Relaxed structures from a DFT study of the Σ59 (553)[1-10] symmetric tilt grain boundary in fcc Cu

They can include metastable forms and reference structures, such as a clean host or a free molecule. Learned potentials proposed many of the starting structures, and made any amorphous part.

One form of the boundary (Cu50), relaxed in r2SCAN:
{"group": "Cmc2_1", "cell": {"a": 2.528, "b": 19.421, "c": 23.773}, "sites": [["Cu", "4a", 0, 0.0109, 0.3726], ["Cu", "4a", 0, 0.0259, 0.712], ["Cu", "4a", 0, 0.0423, 0.9676], ["Cu", "4a", 0, 0.0663, 0.2762], ["Cu", "4a", 0, 0.0791, 0.623], ["Cu", "4a", 0, 0.0938, 0.0657], ["Cu", "4a", 0, 0.1298, 0.5284], ["Cu", "4a", 0, 0.1417, 0.1715], ["Cu", "4a", 0, 0.1627, 0.8028], ["Cu", "4a", 0, 0.1815, 0.4326], ["Cu", "4a", 0, 0.2099, 0.9101], ["Cu", "4a", 0, 0.2329, 0.3335], ["Cu", "4a", 0, 0.243, 0.6869], ["Cu", "4a", 0, 0.2594, 0.0111], ["Cu", "4a", 0, 0.2994, 0.5908], ["Cu", "4a", 0, 0.3117, 0.108], ["Cu", "4a", 0, 0.3263, 0.7592], ["Cu", "4a", 0, 0.3482, 0.4884], ["Cu", "4a", 0, 0.3635, 0.2099], ["Cu", "4a", 0, 0.3773, 0.8552], ["Cu", "4a", 0, 0.3971, 0.3887], ["Cu", "4a", 0, 0.4301, 0.9507], ["Cu", "4a", 0, 0.4505, 0.2964], ["Cu", "4a", 0, 0.4638, 0.6414], ["Cu", "4a", 0, 0.4824, 0.0459]]}

One form of the boundary (Cu50), relaxed in r2SCAN:
{"group": "Cmc2_1", "cell": {"a": 2.528, "b": 19.421, "c": 23.772}, "sites": [["Cu", "4a", 0, 0.011, 0.1671], ["Cu", "4a", 0, 0.026, 0.8277], ["Cu", "4a", 0, 0.0422, 0.572], ["Cu", "4a", 0, 0.0663, 0.2635], ["Cu", "4a", 0, 0.0792, 0.9166], ["Cu", "4a", 0, 0.0937, 0.474], ["Cu", "4a", 0, 0.1299, 0.0113], ["Cu", "4a", 0, 0.1416, 0.3682], ["Cu", "4a", 0, 0.1627, 0.7369], ["Cu", "4a", 0, 0.1816, 0.1071], ["Cu", "4a", 0, 0.2099, 0.6296], ["Cu", "4a", 0, 0.233, 0.2062], ["Cu", "4a", 0, 0.2431, 0.8528], ["Cu", "4a", 0, 0.2593, 0.5286], ["Cu", "4a", 0, 0.2995, 0.9489], ["Cu", "4a", 0, 0.3116, 0.4317], ["Cu", "4a", 0, 0.3263, 0.7805], ["Cu", "4a", 0, 0.3482, 0.0513], ["Cu", "4a", 0, 0.3634, 0.3298], ["Cu", "4a", 0, 0.3773, 0.6845], ["Cu", "4a", 0, 0.3972, 0.151], ["Cu", "4a", 0, 0.43, 0.589], ["Cu", "4a", 0, 0.4505, 0.2432], ["Cu", "4a", 0, 0.4639, 0.8983], ["Cu", "4a", 0, 0.4823, 0.4938]]}

One form of the boundary (Cu50), relaxed in r2SCAN:
{"group": "Cmc2_1", "cell": {"a": 2.528, "b": 19.421, "c": 23.772}, "sites": [["Cu", "4a", 0, 0.0177, 0.5244], ["Cu", "4a", 0, 0.0361, 0.1198], ["Cu", "4a", 0, 0.0495, 0.7749], ["Cu", "4a", 0, 0.07, 0.4291], ["Cu", "4a", 0, 0.1028, 0.8672], ["Cu", "4a", 0, 0.1227, 0.3336], ["Cu", "4a", 0, 0.1366, 0.6883], ["Cu", "4a", 0, 0.1518, 0.9668], ["Cu", "4a", 0, 0.1737, 0.2377], ["Cu", "4a", 0, 0.1883, 0.5865], ["Cu", "4a", 0, 0.2005, 0.0692], ["Cu", "4a", 0, 0.2407, 0.4895], ["Cu", "4a", 0, 0.2569, 0.1653], ["Cu", "4a", 0, 0.2671, 0.812], ["Cu", "4a", 0, 0.2901, 0.3886], ["Cu", "4a", 0, 0.3185, 0.9111], ["Cu", "4a", 0, 0.3373, 0.2813], ["Cu", "4a", 0, 0.3584, 0.65], ["Cu", "4a", 0, 0.3701, 0.0068], ["Cu", "4a", 0, 0.4063, 0.5441], ["Cu", "4a", 0, 0.4208, 0.1015], ["Cu", "4a", 0, 0.4337, 0.7546], ["Cu", "4a", 0, 0.4578, 0.4461], ["Cu", "4a", 0, 0.4741, 0.1905], ["Cu", "4a", 0, 0.489, 0.8511]]}

One form of the boundary (Cu52), relaxed in r2SCAN:
{"group": "Cmc2_1", "cell": {"a": 2.528, "b": 19.421, "c": 24.741}, "sites": [["Cu", "4a", 0, 0.0139, 0.4871], ["Cu", "4a", 0, 0.0383, 0.0822], ["Cu", "4a", 0, 0.0537, 0.738], ["Cu", "4a", 0, 0.0644, 0.3923], ["Cu", "4a", 0, 0.1022, 0.8389], ["Cu", "4a", 0, 0.1169, 0.2996], ["Cu", "4a", 0, 0.1284, 0.6375], ["Cu", "4a", 0, 0.1539, 0.9334], ["Cu", "4a", 0, 0.1677, 0.2007], ["Cu", "4a", 0, 0.183, 0.5438], ["Cu", "4a", 0, 0.2031, 0.0284], ["Cu", "4a", 0, 0.2219, 0.6985], ["Cu", "4a", 0, 0.2359, 0.4525], ["Cu", "4a", 0, 0.2564, 0.1171], ["Cu", "4a", 0, 0.2746, 0.7845], ["Cu", "4a", 0, 0.2866, 0.3589], ["Cu", "4a", 0, 0.3244, 0.8767], ["Cu", "4a", 0, 0.3402, 0.2665], ["Cu", "4a", 0, 0.3567, 0.6111], ["Cu", "4a", 0, 0.3761, 0.9685], ["Cu", "4a", 0, 0.4045, 0.5087], ["Cu", "4a", 0, 0.428, 0.0616], ["Cu", "4a", 0, 0.4384, 0.7241], ["Cu", "4a", 0, 0.4556, 0.413], ["Cu", "4a", 0, 0.4792, 0.1538], ["Cu", "4a", 0, 0.4948, 0.8159]]}

One form of the boundary (Cu50), relaxed in r2SCAN:
{"group": "Cmc2_1", "cell": {"a": 2.528, "b": 19.421, "c": 23.903}, "sites": [["Cu", "4a", 0, 0.0231, 0.9949], ["Cu", "4a", 0, 0.0269, 0.3941], ["Cu", "4a", 0, 0.0705, 0.283], ["Cu", "4a", 0, 0.0719, 0.0976], ["Cu", "4a", 0, 0.0788, 0.7429], ["Cu", "4a", 0, 0.094, 0.6454], ["Cu", "4a", 0, 0.1307, 0.1911], ["Cu", "4a", 0, 0.139, 0.8394], ["Cu", "4a", 0, 0.1422, 0.5448], ["Cu", "4a", 0, 0.1929, 0.9335], ["Cu", "4a", 0, 0.1941, 0.448], ["Cu", "4a", 0, 0.2452, 0.0267], ["Cu", "4a", 0, 0.2475, 0.3539], ["Cu", "4a", 0, 0.2546, 0.6922], ["Cu", "4a", 0, 0.3003, 0.1193], ["Cu", "4a", 0, 0.309, 0.2613], ["Cu", "4a", 0, 0.315, 0.7772], ["Cu", "4a", 0, 0.3155, 0.6056], ["Cu", "4a", 0, 0.3672, 0.869], ["Cu", "4a", 0, 0.368, 0.5135], ["Cu", "4a", 0, 0.4155, 0.9696], ["Cu", "4a", 0, 0.4183, 0.4174], ["Cu", "4a", 0, 0.4659, 0.0717], ["Cu", "4a", 0, 0.4703, 0.3198], ["Cu", "4a", 0, 0.4856, 0.6851]]}

The cleaved cell (Cu50), relaxed in r2SCAN:
50
Lattice="2.5284 0 0 1.2642 9.7104 0 0 0 36.7725" pbc="T T F"
Cu 1.265 3.277 6.986
Cu 2.529 1.175 7.375
Cu 2.529 8.768 7.818
Cu 1.265 6.642 8.24
Cu 2.529 4.54 8.684
Cu 1.265 2.367 9.229
Cu 2.529 0.201 9.664
Cu 2.529 7.757 10.108
Cu 1.265 5.628 10.577
Cu 2.529 3.522 11.065
Cu 1.265 1.362 11.508
Cu 1.265 8.914 11.958
Cu 2.529 6.773 12.435
Cu 1.265 4.672 12.95
Cu 2.529 2.529 13.357
Cu 1.265 0.362 13.802
Cu 1.265 7.901 14.28
Cu 2.529 5.823 14.846
Cu 1.265 3.667 15.261
Cu 2.529 1.56 15.628
Cu 2.529 9.031 16.068
Cu 1.265 6.976 16.777
Cu 2.529 4.741 17.128
Cu 2.529 0.525 17.747
Cu 1.265 2.675 17.699
Cu 2.529 6.349 18.861
Cu 1.265 8.439 19.269
Cu 1.265 0.979 19.756
Cu 2.529 3.172 19.912
Cu 1.265 5.205 20.636
Cu 2.529 7.348 21.144
Cu 1.265 9.51 21.567
Cu 1.265 2.001 21.96
Cu 2.529 4.081 22.45
Cu 1.265 6.208 22.98
Cu 2.529 8.365 23.429
Cu 2.529 0.819 23.838
Cu 1.265 2.941 24.326
Cu 2.529 5.06 24.82
Cu 1.265 7.213 25.277
Cu 2.529 9.377 25.713
Cu 2.529 1.784 26.189
Cu 1.265 3.907 26.671
Cu 2.529 6.056 27.12
Cu 1.265 8.222 27.55
Cu 1.265 0.689 28.083
Cu 2.529 2.792 28.534
Cu 1.265 4.916 28.969
Cu 2.529 7.035 29.405
Cu 1.265 9.139 29.786
